Relaxed structures: amorphous SiO2/HfO2 with an oxide layer of 75% U and 25% Sr

Each slab has the added oxide between SiO2 below and HfO2 above. Learned potentials melted, quenched and relaxed it. DFT then relaxed only its middle, for up to 12 steps.

A slab (Hf24O116Si24Sr2U6), relaxed in r2SCAN:
172
Lattice="10.5 0 0 0 10.5 0 0 0 30" pbc="T T F"
O 3.003 5.303 5.148
O 2.218 7.992 5.181
O 0.328 6.162 5.381
O 0.389 10.054 5.418
O 3.007 0.001 5.711
O 3.948 2.685 5.702
Si 1.937 6.441 5.686
O 8.006 0.011 5.839
O 5.602 4.932 5.928
O 9.13 8.247 5.907
Si 1.809 9.397 5.943
Si 4.059 4.326 5.994
O 8.254 5.712 6.146
Si 9.46 9.825 6.202
Si 9.542 6.713 6.259
Si 3.913 1.186 6.42
O 5.473 0.71 6.576
Si 6.841 5.403 6.925
Si 6.946 0.243 7.082
O 2.064 6.485 7.311
O 3.537 4.511 7.474
O 1.465 8.93 7.506
O 6.519 6.773 7.749
O 9.767 10.467 7.692
O 10.076 6.903 7.785
O 3.166 1.264 7.866
O 7.665 1.368 8.034
O 7.048 4.171 7.981
O 6.835 9.361 7.952
Si 1.074 7.456 8.146
Si 9.141 1.09 8.708
Si 6.793 7.977 8.807
O 10.055 2.446 8.944
Si 3.274 4.58 9.062
O 3.734 9.713 9.184
Si 3.023 0.642 9.336
Si 6.28 3.722 9.389
O 1.825 3.86 9.448
O 4.697 3.978 9.569
O 1.489 0.437 9.746
O 5.44 7.883 9.652
O 3.271 5.987 9.829
O 1.259 7.507 9.752
O 6.335 2.164 9.909
Si 0.382 3.339 10.022
O 7.955 7.833 9.969
O 9.358 0.461 10.208
O 7.094 4.697 10.393
Si 4.556 8.987 10.369
O 3.822 1.504 10.487
O 9.848 4.474 10.564
Si 2.429 6.991 10.799
Si 0.356 0.738 10.859
Si 5.388 1.305 10.942
O 5.521 10.171 10.987
O 0.594 2.309 11.262
Si 8.4 4.596 11.319
O 3.439 8.214 11.257
Si 7.943 7.607 11.599
O 8.531 6.093 11.993
O 1.931 6.26 12.128
O 6.425 7.734 12.171
O 0.524 10.354 12.165
O 8.112 3.314 12.266
O 5.866 1.849 12.387
O 8.952 8.561 12.464
Si 7.265 2.225 13.148
O 8.206 0.878 13.29
Sr 3.549 5.234 13.742
O 5.982 5.6 13.681
Sr 0.102 6.276 13.707
Si 5.936 7.252 13.666
U 9.749 10.049 13.785
O 3.509 2.409 14.085
O 4.469 7.72 14.164
O 9.017 4.491 14.34
O 0.575 8.69 14.381
O 6.854 2.744 14.631
O 7.169 7.671 14.636
O 0.192 0.913 14.653
O 1.661 3.994 14.787
U 7.536 4.975 15.307
O 2.199 6.746 15.379
U 2.351 2.339 15.474
O 2.689 10.425 15.489
U 2.682 8.543 15.596
O 9.021 6.527 15.964
O 6.434 9.78 16.177
O 6.279 5.93 16.409
O 4.719 1.402 16.46
Hf 6.977 7.964 16.646
U 6.515 1.335 16.652
O 8.265 1.087 16.864
O 3.838 3.744 16.921
O 1.077 2.514 16.994
O 7.809 3.781 16.988
O 1.046 8.534 17.171
O 3.917 8.642 17.237
Hf 10.219 6.91 17.48
O 8.637 8.507 17.555
O 0.754 5.152 17.659
Si 0.838 3.642 18.222
O 6.078 2.721 18.63
O 3.282 5.793 18.695
O 8.961 5.83 18.727
O 6.25 8.082 18.696
U 4.325 4.112 18.775
O 6.265 0.103 18.89
O 2.7 0.318 18.874
O 9.94 3.192 18.965
Hf 7.908 4.04 18.979
O 6.185 5.248 18.983
Hf 1.025 9.605 18.988
O 9.696 0.122 19.057
O 2.232 3.294 19.078
Hf 4.352 9.248 19.203
Hf 7.975 9.382 19.319
O 10.366 7.93 19.419
O 2.484 8.36 19.66
Hf 6.117 1.443 20.436
O 7.894 2.563 20.412
Hf 6.257 6.663 20.425
Hf 2.545 1.569 20.529
Hf 9.721 1.567 20.526
O 4.356 2.603 20.465
Hf 9.589 6.491 20.545
Hf 2.819 6.59 20.502
O 4.611 7.805 20.632
O 7.957 7.85 20.636
O 4.484 0.061 20.885
O 4.43 5.262 20.908
O 0.973 5.705 20.877
O 0.989 10.476 20.92
O 7.89 0.105 20.977
O 0.881 2.491 21.013
O 7.928 5.241 20.95
O 2.69 1.214 22.612
O 6.188 1.215 22.608
O 9.689 1.216 22.609
O 2.691 6.462 22.596
O 6.194 6.465 22.595
O 9.697 6.462 22.593
O 2.694 3.932 22.795
O 6.192 3.935 22.788
O 9.693 3.934 22.793
O 2.692 9.187 22.8
O 6.191 9.189 22.803
O 9.694 9.188 22.797
Hf 0.944 5.05 23.075
Hf 4.443 5.051 23.074
Hf 7.943 5.053 23.073
Hf 0.942 10.303 23.091
Hf 4.441 10.304 23.096
Hf 7.943 10.304 23.092
Hf 2.693 2.467 24.194
Hf 6.192 2.47 24.189
Hf 9.691 2.468 24.191
Hf 2.692 7.711 24.183
Hf 6.193 7.713 24.185
Hf 9.694 7.711 24.181
O 4.446 6.419 24.547
O 7.945 6.42 24.547
O 0.938 1.169 24.566
O 4.444 1.172 24.569
O 7.94 1.174 24.565
O 0.943 3.612 24.609
O 4.444 3.616 24.609
O 7.939 3.618 24.608
O 0.942 6.413 24.551
O 0.942 8.856 24.613
O 4.439 8.859 24.618
O 7.945 8.86 24.613

A slab (Hf24O116Si24Sr2U6), relaxed in r2SCAN:
172
Lattice="10.5 0 0 0 10.5 0 0 0 30" pbc="T T F"
O 5.545 3.432 5.235
O 0.218 3.483 5.23
O 7.656 1.917 5.303
O 2.867 2.865 5.268
O 0.972 0.906 5.366
O 0.403 8.743 5.423
O 8.999 10.304 5.423
O 10.279 6.094 5.54
O 8.203 4.44 5.639
Si 1.363 2.436 5.757
Si 7.058 3.302 5.851
Si 0.024 10.211 5.945
Si 9.795 4.607 5.99
O 2.228 7.192 5.953
Si 4.264 2.882 6.114
Si 7.805 0.562 6.168
Si 0.621 7.326 6.163
O 6.435 10.212 6.164
O 4.045 9.175 6.413
O 4.459 1.349 6.643
Si 5.028 10.358 6.946
Si 3.308 7.849 6.962
O 4.31 6.599 7.252
O 1.403 2.57 7.378
O 6.815 3.069 7.422
O 4.238 3.925 7.372
O 10.083 4.404 7.602
O 0.079 10.281 7.582
O 8.265 0.832 7.713
O 0.199 7.421 7.748
O 2.075 5.135 7.783
Si 3.682 5.298 8.005
Si 1.043 3.939 8.178
O 2.537 8.238 8.351
O 5.268 10.115 8.525
Si 9.358 0.05 8.634
O 8.651 9.111 8.903
Si 6.62 3.185 8.971
Si 1.143 7.743 9.117
O 5.291 2.338 9.358
O 6.587 4.734 9.439
O 4.065 5.55 9.547
O 7.818 2.507 9.819
O 1.354 3.71 9.759
O 8.247 6.68 9.943
O 9.817 0.779 9.951
Si 5.111 9.432 9.972
Si 8.014 8.291 10.127
O 1.858 6.66 10.158
O 4.074 8.242 10.288
O 0.365 8.537 10.349
O 6.496 8.747 10.278
Si 3.475 6.73 10.496
Si 7.331 5.526 10.647
Si 4.918 1.868 10.847
O 4.74 0.213 10.975
O 3.519 2.564 11.211
Si 1.953 3.164 11.21
Si 7.731 2.769 11.421
Si 10.157 1.121 11.495
O 1.016 1.903 11.469
O 8.61 8.746 11.536
O 8.043 4.367 11.579
O 6.388 6.33 11.653
O 6.182 2.314 11.814
Si 10.183 8.791 11.908
O 3.718 6.29 12.004
O 8.886 1.919 12.138
O 10.464 10.307 12.348
O 1.925 4.101 12.477
O 2.375 8.687 12.471
Sr 1.53 6.323 13.079
O 10.223 7.903 13.271
U 3.641 9.799 13.294
O 2.555 0.844 13.413
O 5.419 4.472 13.486
U 5.341 6.286 13.481
O 5.231 8.153 13.489
O 5.002 0.426 14.248
Sr 3.61 2.839 14.179
O 3.324 6.153 14.622
O 8.152 10.175 14.565
O 7.603 7.141 14.94
O 2.902 9.104 15.149
U 8.936 8.654 15.283
O 5.913 2.361 15.848
O 5.401 5.857 15.908
O 0.097 9.424 15.988
O 1.862 1.633 16.121
Si 3.769 5.82 16.136
U 6.136 0.621 16.239
O 3.279 4.279 16.388
O 6.508 9.329 16.446
Hf 2.1 10.203 16.491
O 0.166 4 16.846
Hf 7.101 6.318 16.866
O 4.102 0.372 16.967
O 8.119 4.694 17.103
O 8.426 0.827 17.216
O 8.729 7.521 17.214
O 3.345 6.842 17.287
Hf 1.998 3.141 17.365
U 9.648 4.337 18.472
O 2.323 9.809 18.459
O 5.855 1.447 18.599
O 0.236 2.014 18.638
O 5.994 6.47 18.575
O 0.159 6.238 18.75
O 2.964 2.286 18.919
O 7.861 9.361 18.921
U 9.071 0.652 19.013
O 10.343 9.372 18.968
Hf 4 0.505 19.077
O 1.421 4.151 19.084
Hf 4.029 7.277 19.12
O 4.959 9.173 19.119
O 8.258 2.738 19.332
Hf 9.209 7.69 19.321
O 8.403 5.543 19.62
O 3.367 5.569 19.927
O 2.429 7.803 20.236
Hf 6.515 2.232 20.336
Hf 1.374 2.324 20.359
Hf 1.466 5.866 20.38
Hf 6.506 9.324 20.434
Hf 1.35 9.455 20.352
Hf 6.596 5.938 20.487
O 2.527 0.579 20.673
O 7.765 0.584 20.693
O 7.757 7.677 20.736
O 10.467 0.716 20.821
O 5.796 4.084 20.78
O 5.221 0.634 20.901
O 5.264 7.485 20.926
O 0.029 7.628 20.915
O 0.127 4.084 20.952
O 6.481 2.358 22.549
O 1.232 2.359 22.551
O 1.233 5.86 22.552
O 6.483 5.86 22.551
O 1.233 9.359 22.55
O 6.483 9.358 22.551
O 3.954 2.357 22.745
O 9.204 2.357 22.744
O 3.954 5.855 22.746
O 9.205 5.856 22.746
O 3.955 9.354 22.746
O 9.204 9.356 22.746
Hf 5.067 0.606 23.033
Hf 10.318 0.606 23.033
Hf 5.068 4.106 23.034
Hf 10.319 4.105 23.034
Hf 5.069 7.606 23.035
Hf 10.319 7.607 23.035
Hf 2.482 2.355 24.134
Hf 7.731 2.354 24.134
Hf 2.482 5.854 24.137
Hf 7.733 5.854 24.136
Hf 2.483 9.353 24.136
Hf 7.732 9.354 24.134
O 1.187 0.608 24.508
O 6.436 0.61 24.507
O 1.186 4.108 24.508
O 6.437 4.108 24.506
O 1.186 7.61 24.51
O 6.436 7.609 24.51
O 3.628 0.604 24.557
O 8.878 0.604 24.557
O 3.628 4.104 24.56
O 8.878 4.104 24.559
O 3.627 7.602 24.559
O 8.877 7.604 24.558

A slab (Hf24O116Si24Sr2U6), relaxed in r2SCAN:
172
Lattice="10.5 0 0 0 10.5 0 0 0 30" pbc="T T F"
O 1.528 5.65 5.18
O 10.086 7.745 5.279
O 4.692 8.739 5.32
O 2.846 0.21 5.428
O 2.357 2.89 5.381
O 7.409 8.107 5.367
O 0.362 1.265 5.455
O 3.949 4.829 5.804
O 2.122 8.178 5.799
O 8.904 10.155 5.848
Si 1.901 1.433 5.943
Si 2.369 4.428 5.934
Si 0.961 7.053 5.861
Si 8.849 8.543 6
Si 3.306 9.261 6.027
O 8.444 2.309 6.08
O 6.804 4.389 6.093
Si 5.981 8.136 6.131
Si 9.491 1.085 6.3
Si 5.364 5.053 6.574
O 5.612 6.641 6.614
Si 8.04 3.655 6.904
O 9.398 4.539 7.155
O 1.598 4.3 7.39
O 0.579 6.617 7.378
O 6.166 9.104 7.438
O 1.927 1.31 7.576
O 8.875 8.168 7.574
O 3.611 9.394 7.626
O 9.86 1.13 7.887
Si 0.256 5.11 7.893
O 5.057 4.369 8.005
O 7.438 3.297 8.381
Si 4.966 9.235 8.517
Si 0.757 1.27 8.692
Si 6.077 3.761 9.144
Si 8.773 8.198 9.172
O 4.722 7.832 9.279
O 0.932 10.266 9.284
O 0.03 5.012 9.463
O 5.131 10.473 9.528
O 7.595 7.215 9.723
O 10.281 7.843 9.683
O 1.03 2.333 9.87
O 8.457 9.635 9.888
O 5.425 2.536 9.967
O 6.528 4.889 10.213
Si 0.836 8.977 10.22
O 2.286 8.351 10.382
Si 3.703 7.58 10.499
Si 4.82 1.162 10.584
O 3.381 5.995 10.598
O 3.234 1.341 10.839
Si 7.352 6.094 10.88
Si 10.26 5.121 11.044
Si 1.979 2.292 11.224
O 8.864 5.826 11.386
Si 9.023 9.945 11.379
O 8.899 1.072 11.582
O 0.087 9.52 11.568
O 10.038 3.646 11.673
O 2.57 3.749 11.657
O 0.998 5.833 11.784
O 4.444 8.171 11.792
Si 2.566 5.364 11.865
O 5.474 0.764 12.013
O 6.627 6.308 12.356
O 1.116 1.7 12.469
O 8.237 9.131 12.533
U 9.619 2.217 13.074
O 3.209 6.011 13.198
O 7.83 3.705 13.42
Si 5.678 0.529 13.599
Hf 4.029 7.829 13.648
O 7.277 0.758 13.903
O 2.475 8.911 14.051
U 7.26 5.392 14.178
O 5.307 9.533 14.166
O 9.273 5.778 14.346
O 9.727 0.352 14.39
O 4.857 1.662 14.433
O 10.333 3.028 14.557
U 8.351 9.51 14.595
O 5.592 4.272 14.799
O 7.444 7.824 14.811
O 10.115 8.275 15.055
Si 4.968 2.895 15.482
O 4.803 7.085 15.46
Hf 1.584 8.79 15.746
O 3.539 3.223 16.112
O 1.561 6.855 16.084
O 7.705 5.312 16.238
U 9.922 6.432 16.239
Sr 1.381 2.083 16.311
O 6.982 10.241 16.397
O 6.083 2.529 16.659
U 5.452 8.599 16.754
O 3.522 9.289 16.764
O 0.646 10.216 16.791
O 0.052 4.73 16.911
Sr 3.303 5.433 17.047
O 6.933 7.751 17.354
O 10.003 7.831 17.571
O 8.392 2.851 17.794
Hf 6.972 1.042 17.912
U 7.103 4.208 18.056
O 5.622 5.307 18.375
O 1.185 2.79 18.501
O 4.68 7.833 18.621
O 8.619 0.071 18.655
O 5.266 0.207 18.682
Hf 0.263 9.673 18.719
O 8.793 5.375 18.906
O 1.934 0.344 18.957
O 1.783 5.567 18.961
O 1.769 8.337 19.045
Hf 0.209 4.384 19.177
O 6.353 2.633 19.287
Hf 3.474 9.531 19.288
O 9.681 8.356 20.018
Hf 1.653 1.909 20.334
O 3.465 2.785 20.305
Hf 5.041 1.667 20.517
Hf 8.623 6.715 20.475
Hf 1.98 6.844 20.465
Hf 5.274 6.952 20.468
O 7.125 8.201 20.459
Hf 8.436 9.905 20.535
O 10.419 0.214 20.739
O 0.259 3.251 20.766
O 3.617 8.226 20.811
O 3.591 0.293 20.917
O 3.64 5.74 20.904
O 6.874 5.654 20.907
O 0.037 5.919 20.886
O 6.83 0.462 20.978
O 1.722 1.647 22.583
O 5.223 1.646 22.585
O 8.725 1.649 22.584
O 1.725 6.896 22.582
O 5.223 6.896 22.58
O 8.723 6.898 22.582
O 1.727 4.37 22.779
O 5.225 4.369 22.779
O 8.725 4.371 22.778
O 1.729 9.621 22.78
O 5.226 9.619 22.78
O 8.725 9.621 22.779
Hf 3.478 0.235 23.07
Hf 6.976 0.235 23.069
Hf 10.477 0.234 23.067
Hf 3.476 5.484 23.066
Hf 6.975 5.485 23.066
Hf 10.476 5.485 23.065
Hf 1.726 2.898 24.167
Hf 5.226 2.899 24.169
Hf 8.726 2.899 24.167
Hf 1.727 8.148 24.166
Hf 5.225 8.147 24.167
Hf 8.724 8.149 24.166
O 3.473 1.607 24.539
O 6.975 1.606 24.539
O 10.476 1.602 24.539
O 3.478 6.856 24.536
O 6.974 6.855 24.537
O 10.474 6.853 24.537
O 3.476 4.047 24.596
O 6.976 4.047 24.593
O 10.476 4.044 24.59
O 3.476 9.296 24.598
O 6.975 9.296 24.595
O 10.476 9.293 24.59

A slab (Hf24O116Si24Sr2U6), relaxed in r2SCAN:
172
Lattice="10.5 0 0 0 10.5 0 0 0 30" pbc="T T F"
O 2.196 9.582 5.054
O 3.457 1.497 5.194
O 4.907 9.695 5.213
O 2.229 6.995 5.339
O 3.56 4.339 5.436
O 10.252 8.343 5.57
Si 3.481 10.419 5.625
Si 1.383 8.343 5.773
O 7.583 8.795 5.824
Si 3.714 2.834 6.123
Si 2.72 5.62 6.103
O 10.402 2.577 6.334
Si 6.082 9.27 6.289
O 9.355 0.16 6.409
O 1.267 4.969 6.424
Si 9.071 9.065 6.48
O 5.261 2.635 6.644
O 6.335 0.138 7.104
Si 0.986 3.529 7.098
Si 9.438 1.567 7.19
O 2.467 2.821 7.22
O 5.471 8.047 7.153
O 7.912 2.169 7.343
O 3.667 6.087 7.349
O 3.37 10.364 7.265
O 1.453 8.596 7.379
Si 6.341 1.71 7.46
O 9.073 8.654 8.069
Si 4.519 7.212 8.162
Si 2.511 9.425 8.283
O 0.241 3.894 8.471
O 10.253 1.353 8.584
O 9.43 6.233 8.81
O 3.45 8.221 8.873
O 6.031 1.888 9.042
O 5.372 6.535 9.344
Si 9.073 7.703 9.341
O 1.621 10.134 9.424
Si 10.008 4.881 9.486
Si 0.625 0.868 9.856
O 7.588 7.805 9.941
O 8.717 4.159 10.173
O 1.751 1.965 10.276
O 10.129 8.09 10.507
Si 6.091 1.813 10.642
O 0.628 5.246 10.562
Si 6.316 7.05 10.562
O 10.01 0.611 11.016
O 4.48 1.809 11.042
O 7.217 0.707 11.143
Si 2.936 2.339 11.328
O 6.832 5.735 11.343
O 6.617 3.153 11.434
Si 7.687 4.374 11.403
O 2.795 3.95 11.477
O 5.57 8.134 11.49
Si 1.658 5.06 11.779
Si 8.666 0.375 11.973
O 2.379 6.491 11.955
Si 9.895 8.134 12.12
O 8.773 9.273 12.361
O 2.518 1.646 12.72
O 9.362 6.703 12.662
O 8.524 4.287 12.794
O 3.343 8.801 12.784
O 0.794 8.382 12.911
Si 5.021 8.695 12.905
O 0.685 4.761 13.069
Si 2.228 7.629 13.096
O 5.286 10.273 13.241
O 8.674 1.165 13.352
Si 9.67 5.291 13.42
O 4.29 5.04 13.569
O 5.376 7.59 14.032
Sr 6.62 2.219 14.087
U 3.316 0.434 14.196
O 2.572 6.988 14.538
O 1.53 0.118 14.696
O 4.301 2.051 15.006
O 6.452 4.608 15.005
O 9.506 5.372 15.012
U 4.45 5.962 15.083
O 3.962 9.528 15.426
Sr 9.971 0.972 15.576
O 8.335 2.877 15.836
O 3.178 4.354 16.05
O 0.609 3.121 16.327
U 7.885 4.652 16.371
O 4.556 7.017 16.801
O 5.978 1.82 17.041
Hf 4.181 2.722 17.048
O 7.151 6.426 16.959
U 1.248 4.615 17.128
O 2.992 1.009 17.186
O 1.858 8.845 17.294
O 5.484 4.575 17.51
U 3.575 9.262 17.498
O 9.359 5.162 17.728
O 2.143 6.164 17.697
O 5.359 9.729 17.867
O 0.069 0.64 17.955
O 2.487 3.338 18.354
U 5.765 6.247 18.603
Hf 6.177 1.001 18.828
Hf 1.785 1.296 18.875
O 7.819 10.264 19.009
O 4.543 2.27 19.195
O 7.52 7.533 19.249
O 7.701 2.301 19.34
O 0.221 2.642 19.337
O 3.942 7.721 19.286
O 0.646 5.187 19.386
O 0.411 7.599 19.476
O 3.156 10.216 19.537
Hf 9.389 0.993 19.623
O 7.172 5.071 19.58
Hf 9.255 6.289 19.604
O 4.351 5.277 19.763
Hf 2.25 6.455 19.818
O 0.79 0.229 20.339
O 5.754 10.268 20.622
Hf 7.422 8.991 20.708
Hf 3.921 3.489 20.753
Hf 7.64 3.56 20.899
Hf 0.565 3.782 20.901
Hf 4.162 9.037 20.878
O 9.267 4.893 21.025
Hf 0.3 8.954 20.958
O 9.082 10.088 21.133
O 2.266 2.393 21.2
O 2.321 4.965 21.16
O 9.142 7.594 21.315
O 5.736 7.76 21.328
O 2.251 7.918 21.319
O 9.274 2.371 21.396
O 5.767 2.86 21.399
O 0.488 3.632 23.011
O 3.988 3.631 23.013
O 7.49 3.633 23.012
O 0.488 8.881 22.994
O 3.985 8.88 22.993
O 7.487 8.88 22.995
O 0.49 1.109 23.202
O 3.993 1.107 23.202
O 7.492 1.109 23.203
O 0.489 6.354 23.194
O 3.99 6.355 23.196
O 7.489 6.354 23.195
Hf 2.241 2.223 23.498
Hf 5.741 2.223 23.499
Hf 9.24 2.225 23.498
Hf 2.239 7.472 23.478
Hf 5.74 7.471 23.478
Hf 9.24 7.47 23.478
Hf 0.489 4.891 24.591
Hf 3.989 4.892 24.592
Hf 7.489 4.891 24.592
Hf 0.49 10.134 24.581
Hf 3.991 10.133 24.581
Hf 7.491 10.134 24.582
O 2.241 8.846 24.946
O 5.738 8.846 24.945
O 9.242 8.844 24.946
O 2.241 0.784 25.018
O 5.742 0.784 25.02
O 9.241 0.783 25.02
O 2.237 3.599 24.967
O 5.739 3.599 24.966
O 9.238 3.599 24.967
O 2.238 6.04 25.011
O 5.739 6.041 25.013
O 9.239 6.04 25.013

A slab (Hf24O116Si24Sr2U6), relaxed in r2SCAN:
172
Lattice="10.5 0 0 0 10.5 0 0 0 30" pbc="T T F"
O 2.8 1.732 5.055
O 3.78 4.45 5.149
O 2.109 9.531 5.288
O 5.702 6.305 5.404
O 2.849 6.98 5.48
Si 3.501 2.99 5.838
Si 4.111 5.93 5.799
O 8.087 7.658 5.874
Si 2.239 0.499 5.986
Si 1.842 8.138 6.129
O 0.204 7.961 6.186
O 4.866 2.257 6.328
O 8.111 5.045 6.276
Si 7.133 6.383 6.276
O 0.777 1.049 6.413
O 9.102 10.183 6.391
Si 9.228 8.556 6.643
O 8.94 2.442 6.701
Si 9.775 1.052 7
O 2.535 3.349 7.102
O 3.264 0.193 7.267
Si 8.142 3.76 7.301
O 4.159 5.885 7.423
O 6.579 3.515 7.579
O 2.259 8.384 7.698
Si 5.511 2.351 7.802
O 6.653 6.576 7.818
O 4.837 8.443 7.832
O 8.918 8.432 8.234
Si 3.508 9.333 8.161
Si 5.133 6.892 8.266
O 6.283 1.079 8.448
O 9.939 0.973 8.62
Si 2.794 3.078 8.671
O 8.663 4.085 8.812
O 4.367 2.756 8.871
O 1.708 2.083 9.171
O 3.039 4.422 9.7
O 3.536 9.747 9.708
Si 0.393 1.482 9.849
O 4.71 6.544 9.791
Si 8.584 8.75 9.769
O 5.976 4.376 9.859
Si 6.722 0.855 9.979
Si 7.502 3.837 10.015
O 7.574 10.001 9.95
Si 4.507 4.978 10.302
O 7.455 2.238 10.383
O 8.002 7.474 10.602
O 9.881 9.183 10.622
O 10.124 2.646 10.702
O 5.455 0.63 10.932
O 0.931 0.482 10.984
Si 4.194 10.15 11.14
O 7.996 4.615 11.313
O 4.52 4.841 11.933
O 4.635 8.832 11.929
O 3.159 0.439 12.065
Si 9.77 9.806 12.131
Si 8.007 7.46 12.24
Si 9.963 2.27 12.27
O 9.194 0.835 12.409
Si 1.652 0.444 12.63
O 6.488 7.27 12.715
O 8.656 8.827 12.817
O 0.991 2.033 12.851
Si 8.354 4.715 12.86
O 8.936 6.26 12.914
O 0.671 9.631 12.966
O 9.411 3.511 13.135
Si 5.138 8.052 13.243
O 4.026 6.861 13.538
O 4.011 2.884 13.768
O 7.129 4.569 13.897
U 4.786 4.981 14.036
O 2.158 0.61 14.332
O 5.357 8.932 14.565
U 2.3 2.679 14.694
Sr 0.637 7.1 14.801
O 2.838 4.721 14.911
O 5.976 6.536 15.151
O 0.578 3.152 15.509
O 2.311 8.681 15.483
O 9.517 8.709 15.605
O 9.263 5.484 15.676
O 5.411 4.177 15.804
Hf 7.283 5.24 16.055
O 3.034 1.822 16.435
Hf 5.656 8.172 16.422
O 0.48 0.43 16.662
U 2.387 10.136 16.679
O 0.979 5.804 16.958
O 4.249 9.658 17.041
O 7.339 9.179 17.085
O 8.178 1.14 17.175
O 8.159 3.791 17.217
U 10.23 4.388 17.178
U 9.271 9.711 17.159
O 4.37 6.909 17.329
O 7.242 6.669 17.424
Sr 3.821 3.769 17.702
O 0.867 8.624 17.73
O 1.308 3.309 18.154
O 5.952 3.127 18.813
U 7.601 2.018 18.884
O 2.155 0.542 18.981
O 6.273 0.515 19.013
O 9.741 5.682 19.009
O 9.217 8.245 19.045
O 9.55 0.419 19.137
O 9.504 3.059 19.122
O 2.4 5.794 19.157
Hf 0.775 7.28 19.215
Hf 4.185 6.925 19.252
Hf 0.652 1.825 19.435
O 5.879 5.672 19.36
Hf 7.49 7.105 19.469
O 5.711 8.274 19.5
O 2.813 8.318 19.641
O 3.9 3.42 20.341
O 7.602 3.339 20.703
Hf 5.725 4.247 20.67
Hf 9.468 4.509 20.704
Hf 9.363 9.631 20.747
Hf 2.353 9.93 20.672
Hf 6.07 9.935 20.671
O 0.791 3.296 20.848
Hf 2.363 4.612 20.789
O 0.618 8.617 20.751
O 7.659 8.581 20.965
O 7.894 5.888 21.081
O 4.202 0.177 21.156
O 0.672 0.641 21.183
O 7.735 0.62 21.152
O 0.625 5.875 21.182
O 4.13 5.862 21.217
O 2.436 4.666 22.828
O 5.936 4.665 22.83
O 9.435 4.667 22.832
O 2.436 9.914 22.829
O 5.935 9.915 22.83
O 9.434 9.916 22.828
O 2.436 1.942 23.025
O 5.936 1.943 23.026
O 9.435 1.943 23.026
O 2.436 7.193 23.026
O 5.937 7.192 23.026
O 9.437 7.194 23.023
Hf 0.685 0.83 23.311
Hf 4.186 0.829 23.313
Hf 7.684 0.831 23.313
Hf 0.685 6.08 23.314
Hf 4.186 6.08 23.314
Hf 7.686 6.079 23.314
Hf 2.436 3.416 24.412
Hf 5.936 3.417 24.414
Hf 9.436 3.416 24.414
Hf 2.436 8.666 24.413
Hf 5.937 8.665 24.413
Hf 9.436 8.665 24.412
O 0.685 2.269 24.837
O 4.185 2.27 24.838
O 7.686 2.271 24.838
O 0.689 4.71 24.786
O 4.182 4.71 24.787
O 7.682 4.712 24.788
O 0.685 7.519 24.838
O 4.186 7.52 24.838
O 7.688 7.519 24.838
O 0.684 9.96 24.784
O 4.185 9.96 24.787
O 7.684 9.96 24.786
